Relaxed structures from a DFT study of interstitial C at the coincidence interface of CoAl(110) with Si-terminated 3C-SiC(111)

They can include metastable forms and reference structures, such as a clean host or a free molecule. Learned potentials proposed many of the starting structures, and made any amorphous part.

A periodic cell (Al64CCo64), relaxed in r2SCAN:
129
Lattice="11.2928 0 0 0 11.2928 0 0 0 11.2928" pbc="T T T"
C 1.415 0.006 -0.001
Co 3.098 0.005 0
Co 5.69 0.005 -0.001
Co 8.432 0.006 -0.001
Co 2.856 2.821 -0.001
Co 5.665 2.848 -0.001
Co 8.457 2.848 -0.001
Co 11.266 2.821 -0.001
Co 0.003 5.652 -0.001
Co 2.826 5.653 -0.001
Co 5.649 5.652 -0.001
Co 8.473 5.652 -0.001
Co 2.855 8.483 -0.001
Co 5.665 8.457 -0.001
Co 8.457 8.457 -0.001
Co 11.266 8.483 -0.001
Al 4.298 1.449 1.442
Al 7.061 1.422 1.416
Al 9.824 1.448 1.442
Al 1.415 4.238 1.401
Al 4.241 4.246 1.412
Al 7.061 4.25 1.416
Al 9.881 4.246 1.413
Al 1.414 7.066 1.401
Al 4.241 7.058 1.413
Al 7.061 7.055 1.416
Al 9.881 7.058 1.412
Al 4.298 9.855 1.442
Al 7.061 9.882 1.416
Al 9.824 9.856 1.442
Al 1.414 1.472 1.466
Al 1.414 9.832 1.466
Co 2.856 0.006 2.815
Co 5.665 0.006 2.841
Co 8.457 0.006 2.841
Co 11.267 0.006 2.815
Co 2.836 2.835 2.828
Co 5.66 2.843 2.836
Co 8.461 2.843 2.836
Co 11.286 2.835 2.828
Co 0.005 5.652 2.821
Co 2.824 5.652 2.821
Co 5.649 5.652 2.827
Co 8.473 5.652 2.827
Co 2.836 8.47 2.828
Co 5.661 8.461 2.836
Co 8.462 8.461 2.836
Co 11.286 8.469 2.828
Al 1.415 1.408 4.232
Al 4.241 1.419 4.239
Al 7.061 1.422 4.243
Al 9.881 1.419 4.24
Al 1.415 4.24 4.234
Al 4.236 4.244 4.238
Al 7.061 4.248 4.242
Al 9.886 4.244 4.238
Al 1.414 7.064 4.234
Al 4.236 7.06 4.238
Al 7.061 7.056 4.242
Al 9.886 7.06 4.238
Al 1.414 9.896 4.232
Al 4.241 9.885 4.239
Al 7.061 9.882 4.243
Al 9.881 9.885 4.24
Co 0.002 0.006 5.646
Co 2.826 0.006 5.645
Co 5.649 0.006 5.646
Co 8.473 0.006 5.646
Co 0.005 2.827 5.646
Co 2.824 2.827 5.646
Co 5.649 2.834 5.646
Co 8.473 2.834 5.646
Co 0.006 5.652 5.646
Co 2.823 5.652 5.646
Co 5.646 5.652 5.646
Co 8.475 5.652 5.646
Co 0.005 8.477 5.646
Co 2.824 8.477 5.646
Co 5.649 8.47 5.646
Co 8.473 8.47 5.646
Al 7.061 1.422 7.048
Al 7.061 4.248 7.05
Al 7.061 7.056 7.05
Al 7.061 9.882 7.048
Al 1.415 1.408 7.06
Al 4.241 1.419 7.052
Al 9.881 1.419 7.052
Al 1.415 4.24 7.057
Al 4.236 4.244 7.054
Al 9.886 4.244 7.054
Al 1.414 7.064 7.057
Al 4.236 7.06 7.054
Al 9.886 7.06 7.054
Al 1.414 9.896 7.059
Al 4.241 9.885 7.052
Al 9.881 9.885 7.052
Co 5.664 0.006 8.45
Co 8.457 0.006 8.45
Co 2.855 0.006 8.476
Co 11.266 0.006 8.477
Co 2.836 2.835 8.463
Co 5.66 2.843 8.455
Co 8.461 2.843 8.455
Co 11.286 2.835 8.463
Co 0.005 5.652 8.471
Co 2.824 5.652 8.471
Co 5.649 5.652 8.464
Co 8.473 5.652 8.464
Co 2.836 8.469 8.463
Co 5.66 8.461 8.455
Co 8.461 8.461 8.455
Co 11.286 8.469 8.463
Al 4.298 1.448 9.849
Al 9.824 1.449 9.849
Al 1.415 1.472 9.825
Al 1.415 9.832 9.825
Al 4.298 9.856 9.849
Al 9.824 9.855 9.849
Al 7.061 1.422 9.875
Al 1.415 4.238 9.89
Al 4.241 4.246 9.879
Al 7.061 4.25 9.876
Al 9.881 4.246 9.879
Al 1.414 7.066 9.89
Al 4.241 7.058 9.879
Al 7.061 7.055 9.876
Al 9.881 7.058 9.879
Al 7.061 9.882 9.875
Co 11.023 0.006 11.291

A periodic cell (Al64CCo64), relaxed in r2SCAN:
129
Lattice="11.2928 0 0 0 11.2928 0 0 0 11.2928" pbc="T T T"
Co 5.647 5.649 0.008
Co 8.466 5.649 0.008
Co 5.647 8.468 0.008
Co 8.466 8.467 0.008
Al 1.41 1.412 1.007
Al 4.241 1.412 1.378
Al 7.057 1.412 1.413
Al 9.873 1.412 1.378
Al 1.411 4.242 1.378
Al 4.226 4.228 1.41
Al 7.057 4.231 1.417
Al 9.888 4.227 1.41
Al 1.41 7.058 1.413
Al 4.23 7.058 1.417
Al 7.057 7.058 1.419
Al 9.884 7.058 1.417
Al 1.41 9.874 1.378
Al 4.226 9.889 1.41
Al 7.057 9.886 1.417
Al 9.888 9.889 1.41
Co 0.038 0.039 2.824
Co 2.783 0.04 2.823
Co 5.633 0.005 2.823
Co 8.481 0.005 2.823
C 1.411 1.412 2.823
Co 0.039 2.783 2.824
Co 2.783 2.784 2.823
Co 5.633 2.819 2.823
Co 8.481 2.819 2.823
Co 0.004 5.634 2.823
Co 2.817 5.634 2.823
Co 5.641 5.642 2.823
Co 8.473 5.642 2.823
Co 0.004 8.482 2.824
Co 2.817 8.483 2.823
Co 5.641 8.475 2.823
Co 8.473 8.475 2.823
Al 7.057 1.412 4.234
Al 4.226 4.228 4.237
Al 7.057 4.231 4.23
Al 9.888 4.228 4.236
Al 1.411 7.058 4.234
Al 4.23 7.058 4.23
Al 7.057 7.058 4.228
Al 9.884 7.058 4.23
Al 4.226 9.889 4.236
Al 7.057 9.885 4.23
Al 9.888 9.889 4.237
Al 4.241 1.412 4.268
Al 9.873 1.412 4.269
Al 1.411 4.242 4.269
Al 1.411 9.874 4.269
Al 1.411 1.412 4.639
Co 5.648 5.649 5.639
Co 8.466 5.649 5.639
Co 5.648 8.468 5.639
Co 8.466 8.467 5.639
Co 5.65 2.828 5.651
Co 8.464 2.828 5.651
Co 2.853 2.854 5.712
Co 11.262 2.854 5.712
Co 2.827 5.652 5.651
Co 11.287 5.651 5.651
Co 2.827 8.465 5.651
Co 11.287 8.465 5.651
Co 2.853 11.263 5.712
Co 5.65 11.288 5.651
Co 8.464 11.288 5.651
Co 11.262 11.263 5.712
Al 7.057 7.058 7.049
Al 1.411 1.412 7.147
Al 4.251 1.412 7.075
Al 7.057 1.412 7.057
Al 9.863 1.412 7.075
Al 7.057 4.242 7.055
Al 1.411 4.252 7.075
Al 4.253 4.254 7.069
Al 9.861 4.254 7.069
Al 1.411 7.058 7.057
Al 4.241 7.058 7.055
Al 9.873 7.058 7.055
Al 1.411 9.864 7.075
Al 4.253 9.862 7.069
Al 7.057 9.874 7.055
Al 9.861 9.862 7.069
Co 2.842 2.844 8.47
Co 5.657 2.829 8.47
Co 8.457 2.829 8.47
Co 11.272 2.844 8.47
Co 2.828 5.659 8.47
Co 5.654 5.655 8.47
Co 8.46 5.655 8.47
Co 11.286 5.658 8.47
Co 2.828 8.458 8.47
Co 5.654 8.461 8.47
Co 8.46 8.461 8.47
Co 11.286 8.458 8.47
Co 2.842 11.273 8.47
Co 5.657 11.287 8.47
Co 8.457 11.287 8.47
Co 11.272 11.273 8.47
Al 1.411 1.412 9.793
Al 4.251 1.412 9.864
Al 7.057 1.412 9.883
Al 9.863 1.412 9.864
Al 7.057 4.242 9.884
Al 1.411 4.252 9.864
Al 4.253 4.254 9.871
Al 9.861 4.254 9.871
Al 1.411 7.058 9.883
Al 4.241 7.058 9.884
Al 7.057 7.058 9.89
Al 9.873 7.058 9.885
Al 1.41 9.864 9.864
Al 4.253 9.862 9.871
Al 7.057 9.874 9.884
Al 9.861 9.862 9.871
Co 2.852 2.854 11.227
Co 11.261 2.854 11.227
Co 2.852 11.263 11.227
Co 11.261 11.263 11.227
Co 5.65 2.828 11.288
Co 8.464 2.828 11.288
Co 2.827 5.651 11.288
Co 11.287 5.651 11.288
Co 2.827 8.465 11.288
Co 11.287 8.465 11.288
Co 5.65 11.288 11.288
Co 8.464 11.288 11.288

A periodic cell (Al56C45Co56Si44), relaxed in r2SCAN with the first 38 atoms held:
201
Lattice="0 7.9847 0 -11.2921 0 0 0.1708 -0.1294 24.3483" pbc="T T T"
Si 0.105 0.045 20.865
Si -2.944 0.818 20.909
Si -6.07 1.523 20.889
Si -9.134 2.209 20.886
Si -0.865 2.932 20.891
Si -3.974 3.649 20.881
Si -7.078 4.422 20.903
Si -10.122 5.13 20.873
Si -1.914 5.816 20.918
Si -8.123 7.303 20.899
Si -5.025 6.6 21.01
C -8.781 3.946 21.422
C -7.77 1.037 21.523
C -10.834 1.752 21.477
C -2.584 2.525 21.512
C -5.688 3.203 21.549
C -0.515 4.695 21.541
C -9.86 6.859 21.543
C -1.639 7.537 21.529
C -4.68 0.401 21.557
C -6.773 6.158 21.57
C -3.655 5.357 21.682
Al -9.372 -0.124 23.339
Co -5.13 1.89 23.32
Co -10.761 5.861 23.276
Co -2.365 6.054 23.301
Al -6.524 7.85 23.35
Al -3.747 -0.022 23.426
Al -0.927 0.012 23.413
Co -7.895 1.794 23.425
Al -9.284 3.845 23.379
Al -6.412 3.842 23.447
Al -0.85 3.897 23.417
Al -3.637 3.96 23.441
Co -7.697 5.817 23.408
Co -10.766 1.88 23.47
Co -2.351 2.011 23.466
Co -5.023 5.9 23.478
Co -10.902 0.022 1.03
Co -8.089 0.011 1.037
Co -5.278 0.057 1.041
Co -2.446 0.076 1.047
Al -9.49 2.018 1.017
Al -6.664 2.016 1.021
Al -3.863 2.053 1.038
Al -1.032 2.057 1.037
Co -10.899 4.046 1.024
Co -8.067 3.998 1.025
Al -9.48 6.012 0.954
Al -6.65 6.018 1.048
Al -3.834 6.059 1.046
Al -1.026 6.056 0.972
Co -5.232 4.014 1.063
Co -2.426 4.084 1.065
Al -9.484 0.04 3.01
Al -6.67 0.045 3.023
Al -3.839 0.057 3.027
Al -1.005 0.051 3.015
Co -10.891 2.048 3.025
Co -8.077 2.04 3.026
Co -5.25 2.044 3.031
Co -2.417 2.053 3.033
Al -9.48 4.04 3.01
Al -6.662 4.034 3.024
Al -3.828 4.05 3.033
Al -1.002 4.055 3.02
Co -10.885 6.037 3.002
Co -8.076 6.026 3.018
Co -5.248 6.039 3.032
Co -2.415 6.054 3.02
Co -10.879 0.059 5.014
Co -8.069 0.058 5.013
Co -5.24 0.058 5.01
Co -2.407 0.058 5.011
Al -9.476 2.054 5.021
Al -6.655 2.054 5.016
Al -3.819 2.054 5.009
Al -0.997 2.055 5.022
Co -10.879 4.049 5.015
Co -8.068 4.05 5.017
Co -5.238 4.051 5.01
Co -2.406 4.052 5.011
Al -9.475 6.045 5.014
Al -6.658 6.045 5.012
Al -3.821 6.048 5.01
Al -0.992 6.048 5.007
Al -9.467 0.069 7.023
Al -6.643 0.068 6.993
Al -3.809 0.063 6.99
Al -0.991 0.065 7.005
Co -10.875 2.062 7.027
Co -8.061 2.071 7.008
Co -5.21 2.065 6.984
Co -2.409 2.056 7.013
Al -9.469 4.062 7.025
Al -6.644 4.063 6.995
Al -3.811 4.055 6.993
Al -0.989 4.053 7.005
Co -2.396 6.049 6.989
Co -10.874 6.054 7.009
Co -8.059 6.06 7.012
Co -5.232 6.052 6.99
Co -5.201 0.064 8.939
Al -6.556 2.075 8.934
Co -2.404 0.048 8.97
Co -10.888 0.085 9.003
Co -8.027 0.111 8.985
Al -1.043 2.057 9.033
Co -10.889 4.058 9.007
Co -8.037 4.075 8.995
Co -5.21 4.075 8.956
Co -2.4 4.052 8.964
Al -9.455 6.075 9.048
Al -6.644 6.076 9.018
Al -3.8 6.056 8.982
Al -0.966 6.06 9.023
Al -9.474 2.079 9.072
Al -3.796 2.057 9.06
Al -9.455 0.111 10.947
Co -7.76 2.105 10.873
Al -3.817 4.107 10.935
Co -2.368 6.029 10.949
Al -6.547 0.034 10.955
Al -3.821 0.022 10.975
Al -1.046 0.002 11.011
Co -5.221 2.072 11.048
Al -9.455 4.062 10.964
Al -6.57 4.145 10.955
Al -1.043 4.145 10.999
Co -5.18 6.085 10.954
Co 0.078 2.111 11.094
Co -10.805 6.08 11.105
Co -8.04 6.144 11.09
Co -2.47 2.004 11.215
C -9.419 2.072 11.582
Si -1.998 5.716 13.217
Si -5.027 6.377 13.24
Si -6.007 1.38 13.273
Si -0.891 2.724 13.309
Si -10.209 5.042 13.308
Si -8.076 7.07 13.322
Si -2.924 0.644 13.363
Si -9.131 2.052 13.425
Si -4.004 3.449 13.398
Si -7.096 4.288 13.415
Si -11.147 7.799 13.404
C -4.664 0.138 13.937
C -7.736 0.856 13.938
C -0.612 4.497 13.921
C -10.836 1.557 14.03
C -2.611 2.33 14.032
C -5.727 3.072 14.023
C -8.822 3.802 13.971
C -3.665 5.208 13.963
C -1.601 7.403 13.983
C -6.709 5.973 14.052
C -9.782 6.682 14.056
Si -4.667 0.169 15.849
Si -0.587 4.525 15.832
Si -7.737 0.888 15.855
Si -10.839 1.615 15.9
Si -2.614 2.354 15.904
Si -5.706 3.088 15.9
Si -8.794 3.818 15.869
Si -3.651 5.249 15.857
Si -6.712 5.987 15.906
Si -9.797 6.702 15.913
Si -1.599 7.431 15.877
C -9.459 0.443 16.505
C -1.262 1.166 16.516
C -4.337 1.893 16.499
C -7.426 2.623 16.484
C -10.508 3.354 16.479
C -2.286 4.079 16.499
C -5.354 4.805 16.529
C -8.432 5.522 16.521
C -0.241 6.241 16.488
C -3.315 6.971 16.501
C -6.376 7.708 16.518
Si -9.465 0.477 18.381
Si -1.257 1.204 18.39
Si -4.333 1.919 18.387
Si -7.418 2.65 18.375
Si -10.49 3.382 18.369
Si -2.272 4.102 18.379
Si -5.348 4.836 18.408
Si -8.434 5.549 18.394
Si -0.238 6.269 18.375
Si -3.31 7.002 18.405
Si -6.379 7.733 18.411
C 0.097 0.009 18.988
C -2.969 0.744 19.017
C -6.051 1.474 19.007
C -9.128 2.194 18.987
C -0.907 2.935 18.998
C -3.987 3.65 19.011
C -7.057 4.37 19.017
C -10.157 5.108 18.992
C -1.954 5.811 19.027
C -8.109 7.276 19.018
C -5.016 6.551 19.084

A periodic cell (Al56C45Co56Si44), relaxed in r2SCAN with the first 38 atoms held:
201
Lattice="0 7.9847 0 -11.2921 0 0 0.1708 -0.1294 24.3483" pbc="T T T"
Si 0.105 0.045 20.865
Si -2.944 0.818 20.909
Si -6.07 1.523 20.889
Si -9.134 2.209 20.886
Si -0.865 2.932 20.891
Si -3.974 3.649 20.881
Si -7.078 4.422 20.903
Si -10.122 5.13 20.873
Si -1.914 5.816 20.918
Si -8.123 7.303 20.899
Si -5.025 6.6 21.01
C -8.781 3.946 21.422
C -7.77 1.037 21.523
C -10.834 1.752 21.477
C -2.584 2.525 21.512
C -5.688 3.203 21.549
C -0.515 4.695 21.541
C -9.86 6.859 21.543
C -1.639 7.537 21.529
C -4.68 0.401 21.557
C -6.773 6.158 21.57
C -3.655 5.357 21.682
Al -9.372 -0.124 23.339
Co -5.13 1.89 23.32
Co -10.761 5.861 23.276
Co -2.365 6.054 23.301
Al -6.524 7.85 23.35
Al -3.747 -0.022 23.426
Al -0.927 0.012 23.413
Co -7.895 1.794 23.425
Al -9.284 3.845 23.379
Al -6.412 3.842 23.447
Al -0.85 3.897 23.417
Al -3.637 3.96 23.441
Co -7.697 5.817 23.408
Co -10.766 1.88 23.47
Co -2.351 2.011 23.466
Co -5.023 5.9 23.478
Co -10.91 0.037 1.029
Co -8.096 0.026 1.035
Co -5.284 0.072 1.039
Co -2.453 0.091 1.046
Al -9.498 2.032 1.016
Al -6.67 2.031 1.021
Al -3.869 2.068 1.036
Al -1.041 2.071 1.036
Co -8.073 4.012 1.024
Co -10.907 4.06 1.023
Al -9.488 6.025 0.953
Al -6.656 6.033 1.046
Al -3.841 6.074 1.046
Al -1.033 6.07 0.971
Co -5.238 4.03 1.063
Co -2.434 4.099 1.063
Al -9.499 0.066 3.007
Al -6.681 0.072 3.019
Al -3.851 0.085 3.028
Al -1.022 0.078 3.015
Co -10.908 2.075 3.021
Co -8.09 2.067 3.021
Co -5.26 2.071 3.03
Co -2.434 2.08 3.034
Al -9.495 4.068 3.006
Al -6.673 4.062 3.02
Al -3.841 4.077 3.035
Al -1.019 4.083 3.019
Co -10.903 6.063 3
Co -8.089 6.053 3.013
Co -5.259 6.067 3.031
Co -2.43 6.081 3.022
Co -10.907 0.097 5.008
Co -8.087 0.096 5.003
Co -5.257 0.096 5.012
Co -2.43 0.099 5.017
Al -9.498 2.093 5.008
Al -6.667 2.092 5.004
Al -3.843 2.093 5.024
Al -1.025 2.094 5.019
Co -10.906 4.09 5.008
Co -8.084 4.089 5.004
Co -5.256 4.09 5.01
Co -2.429 4.09 5.017
Al -9.498 6.084 5.003
Al -6.675 6.084 5.008
Al -3.84 6.088 5.014
Al -1.018 6.088 5.012
Al -9.497 0.116 6.993
Al -6.666 0.114 6.987
Al -3.839 0.117 7.006
Al -1.023 0.118 7.02
Co -10.91 2.117 7.001
Co -8.068 2.117 6.976
Co -5.261 2.112 7.004
Co -2.431 2.109 7.026
Al -9.495 4.116 6.99
Al -6.668 4.112 6.99
Al -3.844 4.102 7
Al -1.02 4.109 7.017
Co -10.903 6.106 7.008
Co -8.086 6.109 6.994
Co -5.253 6.102 6.991
Co -2.429 6.103 7.001
Co -8.067 0.133 8.944
Al -9.438 2.136 8.926
Co -5.263 0.12 8.953
Co -2.438 0.135 9.003
Co -10.896 0.159 8.992
Al -6.67 2.129 9.023
Al -3.876 2.115 9.036
Co -10.884 4.131 8.993
Co -5.264 4.124 8.962
Co -2.446 4.105 8.974
Co -8.08 4.162 8.953
Al -9.494 6.148 9.041
Al -6.674 6.128 9.004
Al -3.835 6.12 9.005
Al -0.997 6.136 9.03
Al -1.037 2.139 9.076
Co -10.643 2.224 10.894
Al -6.677 4.131 10.925
Al -3.887 4.212 10.948
Al -3.917 0.031 11.003
Al -9.43 0.147 10.952
Al -6.67 0.14 10.962
Al -1.026 0.208 10.996
Co -8.152 2.163 10.968
Al -9.418 4.225 10.969
Al -1.036 4.183 10.956
Co -5.262 6.122 10.965
Co -2.364 6.114 10.976
Co -5.344 2.09 11.06
Co -10.861 6.204 11.135
Co -8.048 6.196 11.067
Co -2.804 2.077 11.184
C -1.013 2.253 11.651
Si -9.057 2.043 13.224
Si -1.979 5.694 13.226
Si -5.02 6.358 13.249
Si -5.996 1.347 13.282
Si -10.184 5.009 13.33
Si -8.055 7.039 13.317
Si -2.935 0.612 13.401
Si -3.962 3.422 13.404
Si -7.076 4.258 13.413
Si -11.116 7.757 13.394
Si -0.872 2.676 13.461
C -7.714 0.823 13.925
C -0.593 4.466 13.934
C -4.66 0.113 13.958
C -10.76 1.53 13.989
C -5.702 3.044 14.01
C -8.802 3.773 13.953
C -3.649 5.188 13.966
C -1.58 7.385 13.987
C -2.601 2.291 14.091
C -6.694 5.941 14.053
C -9.76 6.651 14.064
Si -7.727 0.87 15.841
Si -0.571 4.508 15.846
Si -4.66 0.15 15.864
Si -10.786 1.588 15.875
Si -2.61 2.331 15.94
Si -5.691 3.068 15.897
Si -8.78 3.791 15.853
Si -3.637 5.233 15.862
Si -6.701 5.966 15.907
Si -9.778 6.679 15.916
Si -1.582 7.417 15.882
C -9.437 0.418 16.509
C -1.229 1.151 16.509
C -4.333 1.874 16.518
C -7.413 2.604 16.476
C -10.49 3.331 16.474
C -2.275 4.064 16.509
C -5.341 4.787 16.529
C -8.419 5.496 16.52
C -0.226 6.224 16.492
C -3.301 6.957 16.506
C -6.368 7.688 16.52
Si -9.454 0.464 18.382
Si -1.239 1.194 18.387
Si -4.33 1.908 18.397
Si -7.41 2.638 18.371
Si -10.479 3.368 18.365
Si -2.264 4.093 18.385
Si -5.341 4.825 18.408
Si -8.426 5.535 18.392
Si -0.229 6.259 18.378
Si -3.302 6.993 18.408
Si -6.374 7.722 18.411
C 0.107 -0.001 18.99
C -2.958 0.736 19.015
C -6.048 1.463 19.011
C -9.119 2.183 18.986
C -0.898 2.926 18.998
C -3.981 3.641 19.014
C -7.049 4.359 19.017
C -10.149 5.096 18.991
C -1.947 5.804 19.03
C -8.102 7.263 19.02
C -5.009 6.542 19.084

A periodic cell (Al56C45Co56Si44), relaxed in r2SCAN with the first 38 atoms held:
201
Lattice="0 7.9847 0 -11.2921 0 0 0.1708 -0.1294 24.3483" pbc="T T T"
Si 0.105 0.045 20.865
Si -2.944 0.818 20.909
Si -6.07 1.523 20.889
Si -9.134 2.209 20.886
Si -0.865 2.932 20.891
Si -3.974 3.649 20.881
Si -7.078 4.422 20.903
Si -10.122 5.13 20.873
Si -1.914 5.816 20.918
Si -8.123 7.303 20.899
Si -5.025 6.6 21.01
C -8.781 3.946 21.422
C -7.77 1.037 21.523
C -10.834 1.752 21.477
C -2.584 2.525 21.512
C -5.688 3.203 21.549
C -0.515 4.695 21.541
C -9.86 6.859 21.543
C -1.639 7.537 21.529
C -4.68 0.401 21.557
C -6.773 6.158 21.57
C -3.655 5.357 21.682
Al -9.372 -0.124 23.339
Co -5.13 1.89 23.32
Co -10.761 5.861 23.276
Co -2.365 6.054 23.301
Al -6.524 7.85 23.35
Al -3.747 -0.022 23.426
Al -0.927 0.012 23.413
Co -7.895 1.794 23.425
Al -9.284 3.845 23.379
Al -6.412 3.842 23.447
Al -0.85 3.897 23.417
Al -3.637 3.96 23.441
Co -7.697 5.817 23.408
Co -10.766 1.88 23.47
Co -2.351 2.011 23.466
Co -5.023 5.9 23.478
Co -10.917 -0.002 1.026
Co -5.292 0.033 1.038
Co -2.461 0.053 1.044
Al -9.503 1.994 1.013
Al -6.678 1.993 1.019
Al -3.878 2.03 1.036
Al -1.046 2.034 1.035
Co -10.913 4.023 1.024
Co -8.081 3.975 1.023
Al -9.495 5.989 0.952
Al -6.662 5.993 1.046
Al -3.849 6.034 1.046
Al -1.042 6.034 0.97
Co -8.103 7.971 1.033
Co -5.246 3.989 1.061
Co -2.44 4.059 1.065
Al -9.512 -0.006 3.004
Al -6.697 0 3.018
Al -3.868 0.013 3.025
Al -1.036 0.006 3.011
Co -10.919 2.002 3.018
Co -8.106 1.993 3.02
Co -5.279 1.998 3.028
Co -2.448 2.007 3.03
Al -9.508 3.995 3.005
Al -6.69 3.988 3.019
Al -3.857 4.003 3.032
Al -1.032 4.01 3.016
Co -10.915 5.993 2.997
Co -8.104 5.98 3.012
Co -5.276 5.993 3.029
Co -2.445 6.009 3.018
Co -10.924 -0.009 5.005
Co -8.111 -0.011 5.006
Co -5.285 -0.007 5.008
Co -2.451 -0.007 5.007
Al -9.52 1.986 5.012
Al -6.7 1.986 5.009
Al -3.867 1.987 5.011
Al -1.04 1.987 5.011
Co -10.922 3.983 5.006
Co -8.111 3.982 5.008
Co -5.284 3.985 5.007
Co -2.449 3.985 5.006
Al -9.517 5.978 5.004
Al -6.701 5.979 5.007
Al -3.865 5.984 5.008
Al -1.036 5.982 5.002
Al -9.526 -0.023 7.003
Al -6.704 -0.023 6.993
Al -3.871 -0.025 6.991
Al -1.045 -0.025 7.001
Co -10.936 1.968 7.016
Co -8.119 1.976 6.999
Co -5.293 1.977 6.986
Co -2.451 1.969 6.997
Al -9.524 3.97 7.006
Al -6.708 3.974 6.991
Al -3.871 3.97 6.984
Al -1.04 3.966 6.992
Co -10.923 5.967 6.999
Co -8.116 5.969 7.005
Co -5.292 5.971 6.985
Co -2.451 5.963 6.981
Co -2.45 3.935 8.94
Co -5.3 3.957 8.941
Co -10.933 -0.043 8.997
Co -8.123 -0.028 8.967
Co -5.306 -0.035 8.953
Al -3.873 1.94 8.966
Al -9.563 1.961 9.03
Al -6.729 1.961 8.992
Co -10.942 3.948 8.985
Co -8.12 3.971 8.981
Al -1.021 5.942 9.001
Al -9.511 5.953 9.048
Al -6.711 5.954 9.022
Al -3.876 5.954 8.968
Co -2.45 7.923 8.965
Al -1.064 1.938 9.068
Al -3.861 4.081 10.848
Al -6.685 3.894 10.947
Co -2.371 5.89 10.937
Al -9.511 -0.053 10.974
Co -5.315 1.824 10.963
Co -8.244 1.954 10.975
Al -9.521 3.934 10.979
Al -1.072 3.944 10.977
Co -5.29 5.944 10.993
Al -3.884 7.78 10.957
Al -6.717 7.92 10.968
Al -1.076 7.858 11.01
Co -2.619 1.774 11.094
Co -10.853 5.92 11.059
Co -8.067 5.982 11.109
Co -11.057 1.926 11.172
C -4.039 2.563 12.031
Si -9.007 2.101 13.21
Si -1.94 5.751 13.207
Si -5.919 1.452 13.265
Si -10.156 5.086 13.277
Si -4.979 6.419 13.274
Si -8.017 7.109 13.332
Si -2.87 0.752 13.356
Si -0.831 2.794 13.373
Si -7.039 4.36 13.418
Si -11.1 7.893 13.382
Si -3.948 3.491 13.598
C -4.597 0.198 13.927
C -7.658 0.896 13.907
C -8.774 3.844 13.934
C -0.554 4.563 13.934
C -10.735 1.637 13.962
C -3.61 5.266 13.997
C -9.745 6.744 14.016
C -1.55 7.462 13.952
C -2.5 2.385 14.145
C -5.716 3.132 14.083
C -6.659 6.03 14.072
Si -4.625 0.213 15.846
Si -7.696 0.931 15.835
Si -8.764 3.844 15.842
Si -0.55 4.566 15.84
Si -10.776 1.661 15.867
Si -5.693 3.128 15.933
Si -3.61 5.299 15.888
Si -6.676 6.029 15.919
Si -9.764 6.743 15.889
Si -1.556 7.473 15.861
Si -2.552 2.387 15.969
C -9.419 0.479 16.485
C -1.195 1.192 16.522
C -4.303 1.931 16.515
C -7.408 2.655 16.497
C -10.473 3.39 16.473
C -2.247 4.124 16.527
C -5.322 4.847 16.547
C -8.406 5.554 16.504
C -0.203 6.281 16.481
C -3.273 7.02 16.506
C -6.338 7.749 16.516
Si -9.443 0.497 18.371
Si -1.22 1.219 18.394
Si -4.315 1.94 18.396
Si -7.406 2.669 18.38
Si -10.468 3.4 18.365
Si -2.249 4.127 18.394
Si -5.329 4.86 18.419
Si -8.418 5.569 18.384
Si -0.215 6.291 18.371
Si -3.286 7.03 18.408
Si -6.358 7.758 18.408
C 0.123 0.023 18.991
C -2.943 0.766 19.018
C -6.036 1.494 19.012
C -9.114 2.209 18.989
C -0.886 2.952 19.001
C -3.97 3.67 19.017
C -7.043 4.389 19.017
C -10.14 5.124 18.988
C -1.934 5.835 19.032
C -8.091 7.293 19.012
C -4.996 6.574 19.087
